Relaxed surfaces of Ba6Sn7S20 (C2/c)

Miller indices refer to the conventional cell with roughly a = 24.5 Å, b = 6.4 Å, c = 23.1 Å, beta = 90.1°. A slab's termination, or an adsorbate's site, needn't be the most stable one. Unless it was free, the lattice is the bulk crystal's, which may come from another functional.

A (312) slab (36 Ba, 120 S and 42 Sn atoms), relaxed in r2SCAN+rVV10 with the first 94 atoms held:
198
Lattice="15.5534 0 0 -7.5992 25.1694 0 0 0 31.3668" pbc="T T F"
Ba 6.176 5.319 12.372
S 3.789 7.632 12.492
S 2.561 14.17 12.516
Ba 4.042 18.494 12.508
S -5.242 21.295 12.535
Ba 13.093 0.773 12.55
S 9.889 1.31 12.622
S 2.881 1.514 12.626
Ba 4.062 10.852 12.595
S 4.095 23.073 12.63
Sn 1.928 24.014 12.626
S -4.598 17.212 12.893
S -2.635 11.419 13.071
S 11.959 7.17 13.392
S 7.72 23.954 13.359
S 6.761 19.706 13.679
S 8.724 13.913 13.857
S 8.843 4.441 14.124
S 1.835 4.645 14.129
Sn 2.198 7.111 14.125
S 0.03 8.051 14.121
Ba -1.368 5.182 14.2
S 9.368 9.829 14.216
Ba 0.084 12.63 14.243
S 1.565 16.954 14.234
Ba 0.063 20.273 14.155
S 0.337 23.493 14.259
Ba 5.548 0.636 14.379
S 5.091 13.201 14.714
Sn 3.354 15.036 14.664
Sn 10.018 2.321 14.838
Sn 11.657 10.491 14.808
S -1.969 15.083 14.842
Ba 8.127 16.874 14.765
S -0.457 2.149 14.95
S -2.818 22.105 14.935
Sn -3.594 17.315 15.024
Sn -5.078 21.168 14.973
S 5.076 3.661 15.14
S 6.921 6.815 15.097
S 4.972 16.803 15.121
S 3.217 20.234 15.054
S 2.113 10.542 15.284
S 5.607 10.113 15.402
Ba 5.687 22.242 15.374
Sn -6.963 24.816 15.397
S 11.576 0.284 15.542
S 11.794 3.686 15.825
Sn 7.181 4.324 15.97
Ba 10.084 6.898 15.993
S -5.39 19.027 15.965
S -1.896 18.598 16.082
S 2.74 0.309 16.227
S 10.799 12.336 16.246
S 12.554 8.905 16.312
Sn 3.812 11.824 16.343
S -6.704 22.324 16.27
S 8.273 1.821 16.417
S 3.035 7.035 16.431
Sn 5.295 7.972 16.394
Sn 13.352 1.649 16.529
S 2.187 14.056 16.525
Ba 7.644 12.265 16.601
Sn 4.114 18.649 16.559
Sn -3.137 14.103 16.703
S 10.68 15.938 16.652
Ba 2.268 3.334 16.988
S -0.12 5.647 17.108
S -1.347 12.185 17.132
Ba 0.134 16.509 17.124
Ba 0.154 8.867 17.212
S 6.403 19.31 17.151
S 0.187 21.088 17.246
Sn -1.98 22.029 17.242
Ba 1.585 23.958 17.166
S -1.618 24.494 17.238
S 6.927 24.699 17.242
S 7.047 15.227 17.509
S 9.01 9.434 17.687
S 8.05 5.185 18.008
S 3.812 21.969 17.975
S 2.852 17.721 18.296
S 4.815 11.928 18.474
S 4.935 2.456 18.741
S 13.481 2.66 18.745
Sn 13.843 5.126 18.741
S 11.675 6.066 18.737
Ba 10.277 3.197 18.817
S 5.459 7.844 18.832
Ba -3.845 18.288 18.771
Ba 11.729 10.645 18.859
S -2.344 14.969 18.851
S -3.571 21.508 18.875
Ba -5.959 23.821 18.995
S 0.216 0.062 7.673
S 13.966 3.502 7.963
Ba 1.698 2.818 8.123
S -1.045 19.201 8.534
S 3.749 0.722 8.683
S 1.794 13.229 8.74
Sn 14.15 1.216 8.858
S 5.307 17.966 9.309
S 12.038 0.371 9.484
S 12.603 6.662 9.484
S -1.976 11.614 9.531
Ba 4.061 22.323 9.732
Ba 4.091 14.987 9.771
S 8.697 15.256 9.858
Ba 9.589 2.611 9.976
Sn 13.698 4.639 10.115
Sn -1.22 23.217 10.097
Sn 0.137 12.432 10.174
S 3.55 4.087 10.342
S 1.857 17.132 10.323
Sn 7.261 17.146 10.325
S 1.21 24.153 10.294
S 8.879 18.953 10.358
S 7.115 22.296 10.427
S 10.628 9.024 10.466
Sn 0.252 19.205 10.471
Sn 4.556 1.58 10.741
S 8.955 5.487 10.673
Ba -3.492 19.016 10.656
S 0.084 1.809 10.826
S 9.407 12.164 10.776
S 5.798 12.684 10.815
Ba -5.904 24.23 10.762
S 0.202 5.467 11.063
Sn 10.851 6.748 11.29
S 6.691 2.35 11.428
Ba -1.578 9.048 11.379
S 2.007 20.588 11.359
S -1.455 21.186 11.441
S -0.9 14.32 11.548
S 12.259 3.664 11.699
S 6.765 9.077 11.745
Sn 7.699 13.808 11.675
S -2.754 24.347 11.687
Sn 8.9 10.05 11.802
S 0.981 10.843 11.765
Sn 1.764 3.637 11.899
Sn 7.988 20.653 11.897
Sn 0.714 16.028 12.125
Ba -4.076 14.076 12.237
S 6.232 16.07 12.228
S -0.995 17.948 12.214
S 9.539 13.069 19.139
Ba 4.293 15.063 19.13
S 1.212 11.191 19.153
Sn -0.497 13.111 19.242
Sn 6.053 0.333 19.468
Sn 7.783 8.486 19.469
S -0.764 18.296 19.602
Sn 6.871 19.09 19.565
S 9.006 20.063 19.622
S 11.11 0.306 19.667
S 2.972 4.792 19.68
Sn 8.072 15.332 19.692
S 1.117 14.819 19.818
S 1.125 1.62 19.938
S 1.672 7.953 19.926
S -1.789 8.552 20.007
Ba 1.795 20.091 19.987
Sn 4.919 22.392 20.076
S 0.016 23.672 20.304
S 7.732 2.161 20.541
Sn 3.26 2.39 20.626
Ba 6.122 4.909 20.605
S 9.972 16.456 20.552
S 6.364 16.975 20.59
Ba 3.709 10.123 20.711
S 6.816 23.653 20.694
S 8.656 6.844 20.94
Sn -0.035 9.935 20.895
S 5.143 20.115 20.901
S 6.892 10.186 21.009
S -1.64 12.008 21.044
Sn 8.509 11.993 21.042
S -3.333 25.052 21.024
S -0.993 4.986 21.073
Sn 0.08 16.707 21.192
Sn 1.437 5.922 21.27
Sn 2.073 24.5 21.252
Ba 13.781 1.359 21.391
S 7.074 13.883 21.508
Ba 11.71 6.816 21.635
Ba -3.874 14.152 21.596
S 2.193 17.525 21.836
S 11.332 3.599 21.883
S 3.168 22.478 21.882
S 10.463 11.173 22.058
Sn 9.22 2.755 22.509
S -1.577 15.91 22.627
S 4.068 3.248 22.683
S 1.262 9.938 22.833
Ba 6.118 1.152 23.243
S 9.404 0.468 23.404
S 7.601 3.908 23.694

A (10-2) slab (24 Ba, 80 S and 28 Sn atoms), relaxed in r2SCAN+rVV10 with the first 48 atoms held:
132
Lattice="6.3659 0 0 0 54.4377 0 0 0 26.3282" pbc="T T F"
Ba 1.167 14.21 11.189
Ba 5.199 41.429 11.189
S 4.28 15.072 11.595
S 2.086 42.291 11.595
S 4.817 21.845 11.667
Sn 5.713 24.026 11.679
S 1.549 49.064 11.667
Sn 0.653 51.245 11.679
S 5.722 2.193 12.128
S 1.086 17.505 12.087
S 0.644 29.412 12.128
S 5.28 44.724 12.087
S 2.585 7.4 12.336
S 3.781 34.619 12.336
Sn 5.08 17.244 12.391
S 5.038 26.177 12.433
Sn 1.286 44.463 12.391
S 1.328 53.396 12.433
Ba 1.65 21.037 12.521
Ba 4.716 48.256 12.521
S 5.682 12.061 12.774
S 0.684 39.28 12.774
Ba 1.916 26.555 13.115
Ba 4.45 53.774 13.115
Ba 1.267 4.518 13.214
Ba 5.099 31.737 13.214
S 3.867 19.012 13.555
S 2.499 46.231 13.555
Ba 1.533 10.036 13.807
Ba 4.833 37.255 13.807
S 4.511 4.896 13.895
Sn 4.469 13.829 13.937
S 1.855 32.115 13.895
Sn 1.897 41.048 13.937
S 0.598 23.673 13.992
S 5.768 50.892 13.992
S 2.539 1.661 14.201
S 2.097 13.568 14.241
S 3.827 28.88 14.201
S 4.269 40.787 14.241
Sn 3.836 7.047 14.649
Sn 2.53 34.266 14.649
S 4.732 9.227 14.661
S 5.269 16.001 14.734
S 1.634 36.446 14.661
S 1.097 43.22 14.734
Ba 2.016 16.863 15.139
Ba 4.35 44.082 15.139
S 4.893 1.624 8.548
S 3.839 8.347 8.478
S 1.473 28.843 8.548
S 2.527 35.566 8.478
S 1.351 16.079 8.577
Sn 1.337 24.663 8.613
S 5.015 43.298 8.577
Sn 5.028 51.882 8.613
Ba 0.951 9.473 8.67
Ba 5.415 36.692 8.67
Ba 4.606 21.196 8.848
Ba 1.759 48.414 8.848
S 5.811 12.163 8.962
S 0.555 39.381 8.962
S 5.232 24.498 9.088
S 1.134 51.717 9.088
S 1.4 20.299 9.219
S 4.966 47.518 9.219
Sn 0.717 18.02 9.597
Sn 5.648 45.239 9.597
S 1.839 27.116 9.704
S 4.527 54.335 9.704
Ba 1.284 0.697 9.93
Ba 5.081 27.916 9.93
S 4.68 18.296 10.081
S 1.685 45.515 10.081
S 2.264 3.691 10.327
S 5.79 5.487 10.254
S 4.102 30.91 10.327
S 0.576 32.706 10.254
Sn 4.557 3.356 10.465
Sn 1.809 30.575 10.465
Sn 4.232 7.338 10.577
Sn 2.134 34.557 10.577
Sn 4.696 11.107 10.714
Sn 1.67 38.326 10.714
S 2.365 11.202 10.934
S 4.001 38.421 10.934
S 1.769 23.992 11.024
S 4.597 51.211 11.024
S 5.9 9.005 11.336
S 0.466 36.224 11.336
S 3.649 22.068 14.992
S 2.717 49.286 14.992
S 1.414 7.081 15.304
S 4.952 34.3 15.304
S 0.818 19.871 15.394
S 5.548 47.09 15.394
Sn 4.853 19.966 15.615
Sn 1.513 47.185 15.615
Sn 5.317 23.734 15.751
Sn 1.049 50.953 15.751
Sn 1.374 0.498 15.863
Sn 4.992 27.717 15.863
S 5.447 0.163 16.001
S 0.919 27.382 16.001
S 3.759 25.585 16.075
S 2.607 52.804 16.075
S 4.868 12.776 16.247
S 1.497 39.995 16.247
Ba 4.467 3.157 16.399
Ba 1.899 30.375 16.399
S 1.344 3.957 16.624
S 5.022 31.175 16.624
Sn 2.466 13.053 16.731
Sn 3.9 40.272 16.731
S 1.783 10.774 17.109
S 4.583 37.993 17.109
S 4.317 6.575 17.241
S 2.049 33.794 17.241
S 3.738 18.91 17.366
S 2.628 46.129 17.366
Ba 4.942 9.877 17.48
Ba 1.424 37.096 17.48
Sn 1.846 6.41 17.715
Ba 2.232 21.6 17.658
Sn 4.52 33.629 17.715
Ba 4.134 48.819 17.658
S 1.71 2.23 17.78
S 1.832 14.994 17.751
S 4.656 29.449 17.78
S 4.534 42.213 17.751
S 5.71 22.725 17.85
S 0.656 49.944 17.85

A (001) slab (12 Ba, 40 S and 14 Sn atoms), relaxed in r2SCAN+rVV10 with the first 40 atoms held:
66
Lattice="6.3659 0 0 -3.1829 12.2772 0 0 0 38.8535" pbc="T T F"
Ba 1.167 5.689 13.183
Sn 0.653 10.012 13.273
S -0.684 3.071 13.705
Ba 1.533 0.799 13.78
S 4.28 6.298 13.916
S -1.743 9.769 13.894
S 1.549 11.981 14.21
S 1.086 8.291 15.395
Sn 4.469 4.177 15.509
Sn -1.286 7.925 15.56
S 2.097 3.812 15.673
S 1.634 0.122 16.859
S 4.926 2.334 17.174
S -1.097 5.805 17.153
Ba 1.65 11.304 17.289
S 3.867 9.032 17.364
Sn 2.53 2.091 17.796
Ba 2.016 6.413 17.885
S 1.855 3.717 19.392
S 0.819 8.926 19.461
Sn -1.505 8.717 19.628
S 3.781 0.789 19.74
Ba 5.099 3.77 20.17
S 3.827 6.776 20.49
S -2.687 10.698 20.469
Sn -0.98 12.234 21.315
S 0.644 5.414 22.14
S 0.496 1.492 22.161
Ba 1.916 8.419 22.46
S 0.598 11.401 22.89
Sn 1.678 3.472 23.002
S 4.002 3.264 23.169
S -1.328 8.472 23.238
Ba -1.167 5.777 24.745
Sn -0.653 10.099 24.834
Ba 4.833 0.886 25.341
S 0.684 3.158 25.266
S 2.086 6.385 25.477
S 1.743 9.856 25.456
S -1.549 12.068 25.771
S 3.525 1.522 8.133
S -0.806 8.721 8.077
Ba 1.332 3.542 8.837
Sn 1.29 8.489 8.91
S 2.666 10.505 8.943
S 2.577 6.535 9.008
Sn 1.08 12.23 9.688
S -0.672 5.209 10.525
S -0.342 1.317 10.815
Ba -1.929 8.275 10.891
S -0.519 11.334 11.269
Sn 4.723 3.278 11.457
S 2.4 3.17 11.724
S 1.312 8.323 11.668
S -0.996 8.379 27.028
Sn 1.811 4.249 27.101
S 4.23 3.888 27.171
Sn 1.415 8.048 27.22
S 4.548 0.164 28.576
Ba -1.872 11.335 28.633
S 1.436 2.29 28.678
S 1.078 5.86 28.727
S 2.509 8.933 29.147
Sn 3.844 2.336 29.205
Ba 4.293 6.283 29.374
S 4.411 3.651 31.002
